Relaxed point defects in CdHg2Te3 (Imm2)

Each is one defect in a periodic cell, named by the atoms that it adds and removes. Nearby atoms may have rearranged, and its site needn't be the most stable one. Unless it was free, the lattice is the bulk crystal's, which may come from another functional.

One Te vacancy (Cd8Hg16Te23, charge +2), relaxed in r2SCAN+rVV10:
47
Lattice="9.2307 0 -6.5205 -9.2307 0 -6.5205 0 13.834 0" pbc="T T T"
Hg -0.001 9.25 -13.013
Te -0.002 6.93 -11.372
Te 0 11.531 -11.346
Cd -2.347 6.949 -9.818
Cd 2.342 6.946 -9.816
Hg -2.382 11.447 -9.814
Hg 2.382 11.446 -9.816
Hg -2.872 2.311 -9.362
Hg 2.869 2.309 -9.363
Te -6.848 0.016 -8.18
Te 6.843 0.016 -8.179
Te -6.832 4.592 -8.174
Te 6.825 4.59 -8.175
Te -2.264 9.201 -8.151
Te 2.259 9.203 -8.151
Te -2.303 13.749 -8.155
Te 2.3 13.748 -8.156
Te -2.297 4.692 -8.133
Te 2.29 4.687 -8.133
Hg -4.617 9.236 -6.627
Hg 4.611 9.233 -6.628
Hg -0.005 4.625 -6.463
Hg -0.003 9.24 -6.456
Cd -4.591 13.755 -6.477
Cd -0.001 13.831 -6.529
Cd 4.586 13.754 -6.476
Hg -4.581 4.714 -6.426
Hg 4.573 4.711 -6.427
Te -4.591 2.299 -4.96
Te 4.587 2.298 -4.959
Te -0.001 2.29 -4.931
Te -0.002 6.921 -4.871
Te -4.606 7.009 -4.89
Te 4.601 7.007 -4.891
Te -4.584 11.465 -4.905
Te 4.584 11.463 -4.906
Te -0.002 11.558 -4.884
Hg -2.269 2.304 -3.306
Hg 2.266 2.307 -3.304
Cd -2.315 6.916 -3.27
Cd 2.311 6.918 -3.27
Hg -2.3 11.5 -3.257
Hg 2.299 11.502 -3.261
Te -2.278 9.208 -1.637
Te 2.275 9.211 -1.638
Hg -0.004 5.154 -0.436
Cd -0.002 13.299 -0.406

One Te vacancy (Cd8Hg16Te23, charge -2), relaxed in r2SCAN+rVV10:
47
Lattice="9.2307 0 -6.5205 -9.2307 0 -6.5205 0 13.834 0" pbc="T T T"
Cd -0.001 0 -13.015
Hg -0.738 5.546 -11.772
Hg 0.732 8.279 -11.764
Te -0.04 2.466 -11.656
Te 0.036 11.363 -11.661
Hg -2.253 2.225 -9.969
Hg 2.246 11.603 -9.971
Hg 2.159 2.272 -9.948
Cd -2.467 6.744 -9.862
Cd 2.471 7.085 -9.86
Hg -2.155 11.561 -9.948
Te 2.227 4.693 -8.356
Te -2.232 9.138 -8.359
Te 2.308 0.022 -8.221
Te -2.376 4.493 -8.177
Te 2.375 9.338 -8.179
Te -2.311 13.808 -8.219
Hg 4.626 4.609 -6.76
Hg -4.632 9.221 -6.765
Hg -4.816 4.575 -6.676
Hg 4.812 9.26 -6.674
Cd 0 0 -6.562
Hg -0.01 4.638 -6.572
Hg 0.006 9.194 -6.576
Cd 4.617 0.022 -6.543
Cd -4.624 13.809 -6.544
Te -4.505 6.924 -5.013
Te 4.504 6.909 -5.012
Te -4.623 2.306 -4.932
Te 0.014 2.315 -4.93
Te 4.523 2.368 -4.945
Te 0.001 6.917 -4.908
Te -4.531 11.462 -4.949
Te -0.016 11.517 -4.933
Te 4.622 11.527 -4.929
Hg -2.317 2.412 -3.239
Cd -2.317 6.94 -3.207
Cd 2.319 6.895 -3.204
Hg 2.316 11.416 -3.243
Hg 2.284 2.471 -3.128
Hg -2.291 11.363 -3.136
Te -2.307 0 -1.682
Te 2.303 13.829 -1.684
Te -2.136 4.651 -1.564
Te 2.128 9.182 -1.562
Te 1.957 4.706 -1.462
Te -1.963 9.131 -1.465

One Te vacancy (Cd8Hg16Te23, charge +1, atomic moments summing to 0.6 μB), relaxed in r2SCAN+rVV10:
47
Lattice="9.2307 0 -6.5205 -9.2307 0 -6.5205 0 13.834 0" pbc="T T T"
Hg -0.002 9.262 -12.964
Te -0.001 6.956 -11.321
Te -0.001 11.556 -11.316
Cd -2.354 6.955 -9.799
Cd 2.352 6.957 -9.799
Hg -2.382 11.434 -9.781
Hg 2.381 11.433 -9.782
Hg -2.783 2.306 -9.419
Hg 2.779 2.305 -9.419
Te -6.857 0.019 -8.183
Te 6.853 0.019 -8.183
Te -6.84 4.558 -8.188
Te 6.834 4.558 -8.189
Te -2.287 4.684 -8.143
Te 2.281 4.684 -8.145
Te -2.283 9.191 -8.108
Te 2.278 9.192 -8.106
Te -2.297 13.748 -8.146
Te 2.294 13.747 -8.146
Hg -4.646 9.242 -6.597
Hg 4.64 9.24 -6.596
Cd -0.002 0 -6.514
Hg -0.003 4.616 -6.474
Hg -4.603 4.724 -6.467
Hg 4.596 4.722 -6.468
Cd -4.604 13.754 -6.494
Cd 4.6 13.753 -6.494
Hg -0.003 9.23 -6.437
Te -4.673 2.302 -5.003
Te 4.668 2.3 -5.003
Te -0.002 2.292 -4.932
Te -0.001 6.912 -4.859
Te -4.597 7.003 -4.876
Te 4.595 7.001 -4.876
Te -4.587 11.48 -4.889
Te 4.586 11.479 -4.889
Te -0.001 11.553 -4.875
Hg -2.328 2.3 -3.374
Hg 2.323 2.301 -3.374
Cd -2.312 6.895 -3.249
Cd 2.31 6.895 -3.249
Hg -2.302 11.503 -3.243
Hg 2.301 11.505 -3.245
Te -2.265 9.201 -1.627
Te 2.259 9.203 -1.629
Hg -0.004 5.285 -0.5
Cd -0.002 13.258 -0.428

One Te vacancy (Cd8Hg16Te23, charge -1, atomic moments summing to 0.6 μB), relaxed in r2SCAN+rVV10:
47
Lattice="9.2307 0 -6.5205 -9.2307 0 -6.5205 0 13.834 0" pbc="T T T"
Cd -0.001 13.833 -13.026
Hg -0.62 5.581 -12.036
Hg 0.615 8.246 -12.033
Te -0.051 2.51 -11.666
Te 0.05 11.321 -11.667
Hg -2.234 2.195 -9.958
Hg 2.149 2.299 -9.958
Hg -2.151 11.533 -9.96
Hg 2.232 11.636 -9.958
Cd -2.438 6.758 -9.885
Cd 2.437 7.074 -9.884
Te 2.213 4.698 -8.348
Te -2.217 9.135 -8.35
Te -6.901 0.028 -8.156
Te 2.298 0.045 -8.227
Te -2.327 4.51 -8.223
Te 2.322 9.321 -8.223
Te -2.302 13.785 -8.228
Te 6.899 13.803 -8.156
Hg -4.758 4.565 -6.684
Hg 4.575 4.597 -6.721
Hg -4.58 9.235 -6.723
Hg 4.753 9.267 -6.685
Cd -0.002 -0.001 -6.555
Cd 4.577 0.001 -6.507
Hg -0.01 4.643 -6.547
Hg 0.004 9.189 -6.547
Cd -4.579 13.83 -6.506
Te -4.529 6.917 -5.009
Te 4.526 6.915 -5.008
Te -4.591 2.335 -4.895
Te 0.006 2.316 -4.915
Te 4.531 2.356 -4.923
Te -0.002 6.916 -4.879
Te -4.533 11.474 -4.923
Te -0.008 11.517 -4.914
Te 4.589 11.497 -4.894
Hg -2.285 2.358 -3.181
Cd 2.326 6.857 -3.197
Cd -2.33 6.975 -3.198
Hg 2.283 11.473 -3.181
Hg 2.279 2.474 -3.145
Hg -2.281 11.356 -3.146
Te -2.179 4.679 -1.539
Te 2.173 9.153 -1.538
Te 1.993 4.688 -1.439
Te -1.997 9.143 -1.439

One Cd vacancy (Cd7Hg16Te24, charge -1, atomic moments summing to 0.6 μB), relaxed in r2SCAN+rVV10:
47
Lattice="9.2307 0 -6.5205 -9.2307 0 -6.5205 0 13.834 0" pbc="T T T"
Hg -0.001 4.459 -12.884
Hg 0.002 9.374 -12.89
Te 0.001 1.97 -11.641
Te 0.001 11.859 -11.639
Te 0 6.918 -11.452
Hg -2.135 2.296 -9.865
Hg 2.134 2.297 -9.861
Hg -2.131 11.533 -9.858
Hg 2.136 11.532 -9.862
Cd -2.308 6.916 -9.81
Cd 2.309 6.917 -9.812
Te -2.324 -0.001 -8.162
Te -2.306 4.596 -8.19
Te 2.306 4.598 -8.19
Te -2.305 9.234 -8.187
Te 2.306 9.234 -8.187
Te 2.324 13.832 -8.162
Te 7.148 0.001 -7.956
Te -7.148 13.83 -7.956
Cd 4.681 -0.001 -6.581
Cd -4.681 13.832 -6.58
Cd 0 -0.001 -6.515
Hg -4.636 4.556 -6.535
Hg -0.001 4.576 -6.52
Hg 4.637 4.556 -6.536
Hg -4.636 9.275 -6.53
Hg 0 9.256 -6.516
Hg 4.637 9.274 -6.53
Te -4.628 2.274 -4.867
Te 0.004 2.297 -4.858
Te 4.627 2.274 -4.868
Te -4.599 6.914 -4.925
Te 0.001 6.914 -4.903
Te 4.602 6.914 -4.924
Te 0.002 11.535 -4.857
Te -4.626 11.558 -4.865
Te 4.632 11.558 -4.866
Cd -2.31 6.916 -3.253
Cd 2.312 6.916 -3.253
Hg -2.334 2.162 -3.169
Hg 2.338 2.161 -3.162
Hg -2.333 11.669 -3.163
Hg 2.341 11.67 -3.166
Te -2.271 4.597 -1.641
Te 2.272 4.598 -1.64
Te -2.273 9.234 -1.64
Te 2.276 9.235 -1.641

One interstitial Te atom (Cd8Hg16Te25, charge -2), loosely relaxed in r2SCAN+rVV10:
49
Lattice="9.2307 0 -6.5205 -9.2307 0 -6.5205 0 13.834 0" pbc="T T T"
Te 0.262 2.193 -11.485
Te 0.005 7.008 -11.538
Te 0.226 11.55 -11.262
Hg -2.18 2.218 -10.17
Hg 3.204 11.522 -10.139
Cd -2.271 6.865 -9.917
Hg -2.068 11.492 -9.632
Hg 2.369 2.288 -9.46
Cd 1.829 7.393 -9.427
Te -2.109 4.501 -8.389
Te -2.361 0.176 -8.315
Te 2.211 4.805 -8.169
Te -2.249 9.051 -8.168
Te 6.723 9.161 -8.165
Te 2.217 13.697 -8.132
Te 6.778 0.004 -8.03
Te 7.018 4.435 -7.894
Te 1.841 9.63 -7.765
Hg -4.407 4.643 -6.902
Hg -4.781 9.484 -6.944
Hg 4.299 9.245 -6.574
Cd -0.119 13.776 -6.583
Cd -4.759 0.139 -6.51
Hg 4.514 4.657 -6.548
Hg 8.929 9.498 -6.501
Cd 9.159 13.665 -6.528
Cd 4.423 0.013 -6.419
Hg 0.02 4.549 -6.437
Hg -9.004 4.577 -6.365
Hg -0.288 9.427 -5.949
Te -3.337 11.74 -5.834
Te -0.103 2.239 -4.865
Te -4.709 2.346 -4.861
Te 4.503 2.361 -4.892
Te 4.57 6.953 -4.896
Te 4.87 11.509 -4.897
Te -0.138 6.856 -4.8
Te -4.642 5.939 -4.464
Te -0.035 11.815 -4.545
Te -5.227 8.73 -4.252
Hg 2.504 11.533 -3.508
Cd 2.249 6.97 -3.312
Hg 2.195 2.245 -3.212
Hg -2.429 2.274 -3.222
Cd -2.303 6.673 -3.058
Hg -2.837 11.568 -3.128
Te 2.053 9.299 -1.769
Te 2.34 4.637 -1.724
Te 2.252 13.758 -1.647

One interstitial Te atom (Cd8Hg16Te25, charge -1, atomic moments summing to 0.6 μB), relaxed in r2SCAN+rVV10:
49
Lattice="9.2307 0 -6.5205 -9.2307 0 -6.5205 0 13.834 0" pbc="T T T"
Hg 0.25 4.584 -12.805
Te -0.051 7.028 -11.47
Te 0.234 2.222 -11.378
Te 0.023 11.566 -11.381
Hg -2.253 2.338 -10.099
Hg 2.617 11.18 -10.121
Cd -2.341 6.934 -9.863
Hg -2.249 11.49 -9.682
Hg 2.518 2.213 -9.601
Cd 1.777 7.269 -9.346
Te -2.182 0.126 -8.336
Te -2.12 4.574 -8.344
Te 2.281 4.696 -8.196
Te 6.791 9.168 -8.233
Te 2.371 13.626 -8.249
Te -2.309 9.156 -8.112
Te 6.871 0.069 -8.032
Te 7.1 4.43 -7.891
Te 1.9 9.547 -7.696
Hg -4.444 4.707 -6.89
Cd -4.529 0.31 -6.85
Cd 0.084 0.022 -6.656
Hg -4.713 9.443 -6.749
Hg 4.599 4.668 -6.58
Hg 4.455 9.247 -6.602
Hg 9.021 9.391 -6.58
Cd 4.514 0.009 -6.462
Hg 0.085 4.494 -6.495
Hg -0.354 9.329 -5.987
Te -4.334 11.919 -5.242
Te -4.61 2.358 -4.994
Te -0.07 2.233 -4.886
Te 4.519 2.359 -4.921
Te 4.576 6.957 -4.918
Te 4.71 11.521 -4.886
Te -0.054 6.808 -4.837
Te -0.162 11.789 -4.736
Te -4.52 5.822 -4.369
Te -5.27 8.54 -4.156
Hg 2.32 11.543 -3.444
Hg -2.419 2.311 -3.25
Cd 2.286 7.011 -3.297
Hg 2.22 2.34 -3.244
Cd -2.182 6.666 -3.067
Hg -2.541 11.617 -3.115
Te 2.327 4.687 -1.691
Te 2.145 9.317 -1.724
Te 2.29 13.828 -1.714
Cd 0.027 13.811 -0.022

One interstitial Hg atom (Cd8Hg17Te24, charge +2), relaxed in r2SCAN+rVV10:
49
Lattice="9.2307 0 -6.5205 -9.2307 0 -6.5205 0 13.834 0" pbc="T T T"
Hg 0.242 9.217 -12.835
Te -0.019 2.286 -11.42
Te -0.034 6.862 -11.419
Te -0.056 11.576 -11.424
Hg -2.311 2.317 -9.784
Hg 2.238 2.322 -9.777
Cd -2.337 6.904 -9.797
Cd 2.244 6.852 -9.786
Hg 4.623 9.187 -9.771
Hg -2.355 11.567 -9.761
Hg 2.202 11.625 -9.768
Te -2.296 0.019 -8.151
Te -2.271 4.623 -8.165
Te -2.283 9.222 -8.205
Te 2.318 0.037 -8.14
Te 6.91 0.035 -8.139
Te 2.316 4.6 -8.148
Te 6.915 4.6 -8.148
Te 2.23 9.22 -8.114
Hg -4.614 4.321 -6.696
Hg -4.613 9.226 -6.653
Cd -4.615 0.165 -6.604
Cd 0.002 0.025 -6.549
Cd 4.614 0.041 -6.53
Hg 4.615 4.547 -6.531
Hg 0.016 4.556 -6.527
Hg 9.215 4.557 -6.528
Hg 4.618 9.215 -6.362
Hg -0.231 9.217 -6.32
Te -4.617 6.82 -4.964
Te 0.016 2.286 -4.897
Te 4.614 2.296 -4.875
Te 0.033 6.862 -4.899
Te 4.615 6.853 -4.908
Te -4.617 11.597 -4.942
Te 0.055 11.576 -4.905
Te 4.614 11.581 -4.908
Te -4.616 2.297 -4.803
Hg -2.241 2.32 -3.254
Hg 2.309 2.317 -3.263
Cd -2.246 6.851 -3.265
Cd 2.334 6.903 -3.277
Hg -2.205 11.624 -3.251
Hg 2.351 11.567 -3.239
Te 2.287 9.22 -1.685
Te 2.297 0.019 -1.63
Te 2.273 4.624 -1.645
Te -2.222 9.22 -1.589
Cd -0.003 0.024 -0.03

One interstitial Hg atom (Cd8Hg17Te24, charge +1, atomic moments summing to 0.7 μB), relaxed in r2SCAN+rVV10:
49
Lattice="9.2307 0 -6.5205 -9.2307 0 -6.5205 0 13.834 0" pbc="T T T"
Hg 0.183 9.221 -12.869
Te 0.007 2.288 -11.44
Te 0.009 6.867 -11.386
Te -0.007 11.576 -11.391
Hg -2.287 2.313 -9.812
Hg 2.261 2.328 -9.768
Cd -2.32 6.912 -9.799
Cd 2.312 6.895 -9.778
Hg 4.619 9.165 -9.753
Hg -2.335 11.546 -9.773
Hg 2.275 11.577 -9.748
Te -2.291 0.019 -8.179
Te -2.268 4.61 -8.193
Te -2.304 9.219 -8.193
Te 2.316 0.031 -8.135
Te 6.914 0.029 -8.134
Te 2.316 4.619 -8.143
Te 6.915 4.619 -8.143
Te 2.168 9.219 -8.045
Te 7.069 9.219 -8.043
Hg -4.615 4.39 -6.682
Cd -4.615 0.146 -6.619
Hg -4.615 9.221 -6.597
Cd -0.005 0.001 -6.547
Cd 4.614 0.028 -6.525
Hg 0.006 4.587 -6.525
Hg 4.615 4.559 -6.521
Hg -0.177 9.22 -6.353
Hg 4.619 9.214 -6.42
Te -4.615 6.757 -5.028
Te -4.616 11.643 -4.983
Te -0.009 2.288 -4.918
Te 4.615 2.293 -4.879
Te -0.01 6.867 -4.867
Te 4.615 6.871 -4.9
Te 0.005 11.576 -4.872
Te 4.614 11.564 -4.907
Te -4.615 2.296 -4.824
Hg 2.286 2.312 -3.291
Cd -2.312 6.895 -3.257
Cd 2.318 6.912 -3.279
Hg 2.332 11.546 -3.253
Hg -2.263 2.326 -3.246
Hg -2.275 11.577 -3.227
Te 2.291 0.019 -1.658
Te 2.268 4.61 -1.673
Te 2.305 9.219 -1.672
Cd 0.005 0.001 -0.026
Hg -0.006 4.588 -0.006

One interstitial Cd atom (Cd9Hg16Te24, charge +2), relaxed in r2SCAN+rVV10:
49
Lattice="9.2307 0 -6.5205 -9.2307 0 -6.5205 0 13.834 0" pbc="T T T"
Hg 0.279 9.237 -12.784
Te -0.043 2.314 -11.407
Te -0.029 6.867 -11.406
Te -0.038 11.612 -11.41
Hg 2.226 2.335 -9.783
Cd -2.334 6.928 -9.791
Cd 2.248 6.881 -9.769
Hg -2.343 11.6 -9.762
Hg -2.324 2.35 -9.745
Cd 4.615 9.243 -9.7
Hg 2.209 11.618 -9.733
Te -2.279 9.251 -8.205
Te -6.926 0.041 -8.133
Te -2.306 0.04 -8.132
Te 2.32 0.056 -8.136
Te 6.91 0.053 -8.134
Te 2.317 4.615 -8.147
Te 6.912 4.615 -8.147
Te -2.29 4.659 -8.141
Te 2.224 9.229 -8.087
Te 7.008 9.23 -8.089
Hg -4.617 9.265 -6.666
Cd -4.616 0.17 -6.564
Hg -4.616 4.379 -6.63
Cd 0.004 0.056 -6.547
Cd 4.614 0.068 -6.519
Hg 0.017 4.571 -6.535
Hg 4.614 4.559 -6.53
Hg -0.28 9.237 -6.265
Hg 4.617 9.233 -6.35
Te 0.042 2.313 -4.886
Te 4.616 2.319 -4.859
Te -4.615 6.908 -4.925
Te 0.028 6.867 -4.886
Te 4.615 6.871 -4.9
Te -4.615 11.59 -4.913
Te 0.041 11.612 -4.891
Te 4.615 11.602 -4.899
Te -4.614 2.317 -4.785
Hg -2.224 2.333 -3.259
Cd 2.333 6.927 -3.272
Hg 2.324 2.351 -3.227
Cd -2.248 6.881 -3.248
Hg -2.207 11.62 -3.216
Hg 2.343 11.599 -3.24
Te 2.277 9.25 -1.685
Te 2.29 4.659 -1.621
Cd -0.003 0.056 -0.026
Hg -0.018 4.572 -0.016

Te in place of one Hg atom (Cd8Hg15Te25, charge +1, atomic moments summing to 0.6 μB), relaxed in r2SCAN+rVV10:
48
Lattice="9.2307 0 -6.5205 -9.2307 0 -6.5205 0 13.834 0" pbc="T T T"
Cd -0.002 0.003 -12.999
Hg -0.003 9.137 -12.95
Te -0.001 6.795 -11.416
Te -0.002 11.508 -11.42
Te -0.002 2.202 -11.197
Cd -2.296 6.94 -9.79
Cd 2.294 6.941 -9.79
Hg -2.293 11.514 -9.785
Hg 2.289 11.514 -9.786
Hg -2.431 2.322 -9.643
Hg 2.426 2.322 -9.642
Te -6.679 4.658 -8.313
Te 6.673 4.659 -8.313
Te -2.293 9.223 -8.155
Te 2.289 9.224 -8.154
Te -2.317 4.66 -8.129
Te 2.31 4.661 -8.129
Te -6.957 9.267 -8.125
Te 6.952 9.267 -8.124
Te -2.308 13.806 -8.135
Te 2.305 13.805 -8.134
Hg -4.617 9.301 -6.568
Hg 4.611 9.301 -6.566
Cd -4.634 13.772 -6.554
Cd 4.632 13.772 -6.555
Cd -0.001 0.019 -6.517
Hg -0.004 4.607 -6.499
Hg -0.003 9.246 -6.507
Hg -4.515 4.656 -6.352
Hg 4.508 4.656 -6.353
Te -4.653 2.254 -4.935
Te -0.001 2.309 -4.883
Te 4.649 2.254 -4.937
Te -0.002 6.929 -4.901
Te -4.631 7.01 -4.888
Te 4.628 7.01 -4.888
Te -4.608 11.538 -4.861
Te 4.605 11.539 -4.861
Te -0.001 11.552 -4.905
Hg -2.349 2.243 -3.319
Hg 2.346 2.242 -3.319
Cd -2.306 7.059 -3.307
Cd 2.302 7.059 -3.307
Hg -2.279 11.548 -3.255
Hg 2.277 11.55 -3.255
Te -2.282 0.015 -1.619
Te 2.279 0.016 -1.617
Te -0.003 4.107 -0.452

Te in place of one Cd atom (Cd7Hg16Te25, charge +3, atomic moments summing to 0.6 μB), relaxed in r2SCAN+rVV10:
48
Lattice="9.2307 0 -6.5205 -9.2307 0 -6.5205 0 13.834 0" pbc="T T T"
Te -0.003 2.33 -11.358
Te 0 6.915 -11.393
Te 0.003 11.501 -11.359
Cd -2.326 6.917 -9.802
Cd 2.326 6.915 -9.803
Hg -2.461 2.315 -9.719
Hg 2.456 2.315 -9.729
Hg -2.454 11.517 -9.726
Hg 2.463 11.518 -9.721
Te 2.3 0.001 -8.17
Te -2.268 4.625 -8.175
Te 2.261 4.623 -8.177
Te -2.263 9.209 -8.176
Te 2.264 9.207 -8.177
Te -2.299 13.831 -8.169
Te -6.891 4.641 -8.117
Te 6.879 4.64 -8.118
Te -6.881 9.189 -8.117
Te 6.887 9.188 -8.114
Cd 4.552 0 -6.473
Hg -0.003 4.63 -6.488
Hg -4.559 4.656 -6.524
Hg 4.547 4.653 -6.522
Hg -4.551 9.177 -6.521
Hg 0 9.2 -6.489
Hg 4.552 9.174 -6.523
Cd -4.55 13.832 -6.47
Cd 0 13.832 -6.534
Te -4.573 2.318 -4.918
Te -0.002 2.29 -4.923
Te 4.573 2.317 -4.915
Te -4.595 6.915 -4.882
Te 0 6.916 -4.878
Te 4.595 6.914 -4.883
Te -4.57 11.513 -4.916
Te 0.006 11.539 -4.924
Te 4.579 11.514 -4.919
Hg -2.264 2.451 -3.294
Hg 2.261 2.454 -3.297
Cd -2.296 6.915 -3.27
Cd 2.296 6.915 -3.271
Hg -2.257 11.368 -3.3
Hg 2.271 11.376 -3.296
Te -2.39 13.828 -1.729
Te 2.393 13.832 -1.727
Hg -0.007 4.686 -0.078
Hg 0.004 9.143 -0.076
Te 0 -0.001 -0.013

Te in place of one Cd atom (Cd7Hg16Te25, charge +1, atomic moments summing to 0.6 μB), relaxed in r2SCAN+rVV10:
48
Lattice="9.2307 0 -6.5205 -9.2307 0 -6.5205 0 13.834 0" pbc="T T T"
Te 0.004 6.917 -11.448
Te 0.052 2.467 -11.231
Te 0.086 11.367 -11.228
Cd -2.282 6.915 -9.804
Cd 2.29 6.916 -9.799
Hg 2.526 2.301 -9.705
Hg -2.392 2.355 -9.71
Hg -2.36 11.475 -9.729
Hg 2.556 11.515 -9.685
Te 2.303 4.627 -8.159
Te 6.894 4.614 -8.157
Te 6.91 9.215 -8.155
Te -2.329 13.827 -8.186
Te -2.317 4.656 -8.128
Te -2.315 9.179 -8.134
Te 2.305 9.192 -8.146
Te 2.257 13.83 -8.144
Cd 4.591 0 -6.567
Cd -4.644 13.825 -6.577
Hg 0.002 4.613 -6.518
Hg 4.588 4.626 -6.501
Hg -4.656 4.679 -6.529
Hg -4.644 9.164 -6.522
Hg -0.008 9.219 -6.513
Hg 4.606 9.193 -6.507
Cd -0.062 13.83 -6.53
Te 8.71 0 -6.154
Te -4.585 2.313 -4.983
Te -4.559 11.517 -4.966
Te 0.072 2.299 -4.927
Te 4.631 2.287 -4.929
Te -4.612 6.918 -4.853
Te 0.005 6.915 -4.901
Te 4.628 6.912 -4.88
Te 0.077 11.53 -4.922
Te 4.652 11.54 -4.939
Hg -2.256 2.446 -3.399
Hg -2.232 11.411 -3.361
Cd -2.282 6.914 -3.265
Cd 2.305 6.918 -3.287
Hg 2.385 11.571 -3.263
Hg 2.361 2.244 -3.241
Te -2.503 0.018 -1.906
Te 2.32 4.602 -1.684
Te 2.333 9.229 -1.682
Te 2.242 13.819 -1.604
Hg 0.012 4.643 -0.099
Hg 0.027 9.197 -0.093

Hg in place of one Te atom (Cd8Hg17Te23, charge +2), relaxed in r2SCAN+rVV10:
48
Lattice="9.2307 0 -6.5205 -9.2307 0 -6.5205 0 13.834 0" pbc="T T T"
Hg 0.002 9.244 -13.031
Te 0.004 6.931 -11.381
Te -0.001 11.513 -11.37
Hg -0.001 1.702 -10.985
Cd -2.343 6.935 -9.827
Cd 2.352 6.939 -9.828
Hg -2.378 11.427 -9.839
Hg 2.376 11.429 -9.841
Hg -2.756 2.287 -9.435
Hg 2.756 2.289 -9.434
Te -6.877 0.031 -8.157
Te 6.872 0.032 -8.159
Te -6.831 4.594 -8.169
Te 6.835 4.593 -8.164
Te 2.299 4.674 -8.15
Te -2.254 9.195 -8.159
Te 2.255 9.198 -8.159
Te -2.305 13.725 -8.158
Te 2.304 13.725 -8.155
Te -2.295 4.671 -8.149
Hg -4.605 9.25 -6.641
Hg 4.605 9.253 -6.641
Cd 0 0.004 -6.536
Hg 0.003 4.625 -6.491
Cd -4.603 13.772 -6.492
Cd 4.603 13.769 -6.491
Hg -4.58 4.702 -6.421
Hg 4.583 4.701 -6.419
Hg 0 9.248 -6.438
Te 4.597 2.292 -4.953
Te -4.594 2.294 -4.95
Te -0.002 2.299 -4.934
Te 0 6.912 -4.875
Te -4.589 7.014 -4.9
Te 4.6 7.014 -4.902
Te -4.567 11.481 -4.908
Te 4.565 11.481 -4.905
Te 0.002 11.572 -4.885
Hg -2.272 2.312 -3.298
Hg 2.273 2.308 -3.303
Cd -2.305 6.921 -3.263
Cd 2.312 6.921 -3.27
Hg -2.288 11.523 -3.244
Hg 2.287 11.522 -3.238
Te -2.283 9.218 -1.638
Te 2.283 9.216 -1.64
Hg 0.003 5.126 -0.415
Cd -0.003 13.535 -0.227

Hg in place of one Te atom (Cd8Hg17Te23, charge -2), relaxed in r2SCAN+rVV10:
48
Lattice="9.2307 0 -6.5205 -9.2307 0 -6.5205 0 13.834 0" pbc="T T T"
Te -0.003 2.362 -11.604
Hg 0.832 5.244 -11.634
Hg 0.826 8.582 -11.639
Te 0 11.467 -11.605
Cd 2.397 6.917 -9.977
Hg -2.23 2.219 -9.94
Hg 2.213 2.25 -9.879
Hg -2.228 11.61 -9.943
Hg 2.214 11.581 -9.88
Cd -2.71 6.916 -9.729
Te -2.273 4.572 -8.271
Te -2.273 9.259 -8.271
Te 2.357 4.623 -8.236
Te 2.355 9.208 -8.236
Te -2.318 13.83 -8.176
Te 2.33 13.832 -8.165
Hg -4.693 4.616 -6.74
Hg 4.728 4.602 -6.669
Hg -4.694 9.216 -6.739
Hg 4.729 9.224 -6.673
Hg 0.058 4.63 -6.576
Hg 0.057 9.197 -6.575
Cd -4.638 13.832 -6.526
Cd 0.002 13.831 -6.546
Cd 4.669 13.832 -6.539
Hg 7.732 6.901 -5.782
Te -4.627 2.352 -4.956
Te -4.474 6.915 -5.024
Te 4.316 6.915 -4.962
Te -4.624 11.479 -4.955
Te -0.015 2.318 -4.932
Te 4.59 2.328 -4.939
Te -0.07 6.914 -4.919
Te -0.016 11.51 -4.933
Te 4.593 11.499 -4.943
Hg -2.355 2.426 -3.243
Hg 2.303 2.403 -3.228
Cd -2.348 6.916 -3.189
Hg -2.354 11.398 -3.24
Hg 2.306 11.427 -3.233
Cd 2.15 6.916 -3.141
Te -2.301 13.83 -1.719
Te 2.313 13.831 -1.693
Te -2.066 4.637 -1.536
Te 2.06 4.617 -1.531
Te -2.062 9.189 -1.531
Te 2.061 9.215 -1.532
Cd -0.01 13.832 -0.028

Hg in place of one Te atom (Cd8Hg17Te23, charge -4), loosely relaxed in r2SCAN+rVV10:
48
Lattice="9.2307 0 -6.5205 -9.2307 0 -6.5205 0 13.834 0" pbc="T T T"
Cd -0.001 0 -12.869
Hg -0.035 5.482 -12.263
Hg -0.012 8.348 -12.251
Te -0.001 2.483 -11.635
Te 0 11.348 -11.638
Cd -2.635 6.907 -10.056
Cd 2.589 6.926 -10.139
Hg -2.106 2.288 -9.828
Hg 2.092 2.302 -9.807
Hg -2.104 11.541 -9.831
Hg 2.095 11.53 -9.812
Hg -0.014 6.905 -9.732
Te 2.269 -0.001 -8.154
Te -2.495 4.572 -8.202
Te 2.466 4.606 -8.218
Te -2.485 9.25 -8.213
Te 2.47 9.229 -8.212
Te -2.296 13.83 -8.158
Hg -0.01 4.688 -6.789
Hg -0.008 9.135 -6.784
Cd 4.693 0 -6.656
Hg -4.842 4.424 -6.633
Hg 4.798 4.422 -6.648
Hg -4.83 9.408 -6.646
Hg 4.809 9.398 -6.64
Cd -4.714 13.83 -6.646
Cd -0.014 13.832 -6.479
Te -4.373 6.917 -5.177
Te 4.388 6.911 -5.161
Te -0.001 2.383 -5.011
Te -0.004 6.91 -4.987
Te -0.004 11.447 -5.01
Te -4.718 2.211 -4.884
Te 4.699 2.213 -4.889
Te -4.716 11.615 -4.885
Te 4.701 11.619 -4.892
Hg -2.342 2.414 -3.312
Hg 2.336 2.425 -3.3
Cd 2.306 6.915 -3.252
Hg -2.343 11.411 -3.304
Hg 2.336 11.407 -3.305
Cd -2.309 6.914 -3.243
Te -2.214 13.832 -1.742
Te 2.208 13.832 -1.746
Te -2.072 4.61 -1.625
Te 2.04 4.624 -1.617
Te -2.065 9.214 -1.622
Te 2.046 9.208 -1.619
